Relaxed surfaces of Ti2Ta2C3 (R-3m)

Miller indices refer to the conventional cell with roughly a = 3.1 Å, c = 29.6 Å. A slab's termination, or an adsorbate's site, needn't be the most stable one. Unless it was free, the lattice is the bulk crystal's, which may come from another functional.

A (0001) slab (3 C, 2 Ta and 2 Ti atoms), relaxed in RPBE:
7
Lattice="3.1272 0 0 -1.5636 2.7082 0 0 0 22.3645" pbc="T T F"
Ta 0 0 7.525
C 0 1.805 8.623
Ti 1.564 0.903 9.993
C 0 0 11.182
Ti 0 1.805 12.372
C 1.564 0.903 13.741
Ta 0 0 14.839

A (0001) slab with O added as an adsorbate (12 C, 1 O, 8 Ta and 8 Ti atoms), relaxed in RPBE with the first 16 atoms held:
29
Lattice="6.2543 0 0 -3.1272 5.4164 0 0 0 22.3645" pbc="T T F"
Ta 0 0 6.275
Ta 3.127 0 6.275
Ta -1.564 2.708 6.275
Ta 1.564 2.708 6.275
C 0 1.805 7.373
C 3.127 1.805 7.373
C -1.564 4.514 7.373
C 1.564 4.514 7.373
Ti 1.564 0.903 8.743
Ti 4.691 0.903 8.743
Ti 0 3.611 8.743
Ti 3.127 3.611 8.743
C 0 0 9.932
C 3.127 0 9.932
C -1.564 2.708 9.932
C 1.564 2.708 9.932
Ti -0.021 1.794 11.129
Ti 3.148 1.793 11.129
Ti -1.564 4.514 11.139
Ti 1.564 4.538 11.129
C 4.691 0.903 12.443
C 1.563 0.896 12.484
C -0.006 3.614 12.484
C 3.133 3.614 12.484
Ta 1.564 2.708 13.543
Ta -1.564 2.712 13.655
Ta -3.124 5.414 13.655
Ta -0.005 5.414 13.656
O -1.561 4.515 14.796

A (0001) slab with O added as an adsorbate (12 C, 1 O, 8 Ta and 8 Ti atoms), relaxed in RPBE with the first 16 atoms held:
29
Lattice="6.2543 0 0 -3.1272 5.4164 0 0 0 22.3645" pbc="T T F"
Ta 0 0 6.275
Ta 3.127 0 6.275
Ta -1.564 2.708 6.275
Ta 1.564 2.708 6.275
C 0 1.805 7.373
C 3.127 1.805 7.373
C -1.564 4.514 7.373
C 1.564 4.514 7.373
Ti 1.564 0.903 8.743
Ti 4.691 0.903 8.743
Ti 0 3.611 8.743
Ti 3.127 3.611 8.743
C 0 0 9.932
C 3.127 0 9.932
C -1.564 2.708 9.932
C 1.564 2.708 9.932
Ti 0.008 1.801 11.128
Ti 3.119 1.801 11.128
Ti -1.564 4.523 11.128
Ti 1.564 4.514 11.161
C 1.564 0.903 12.361
C 4.691 0.9 12.523
C 0.002 3.612 12.523
C 3.125 3.612 12.523
Ta -1.564 2.708 13.55
Ta 0.064 0.037 13.659
Ta 3.064 0.037 13.659
Ta 1.564 2.635 13.659
O 1.564 0.903 14.899
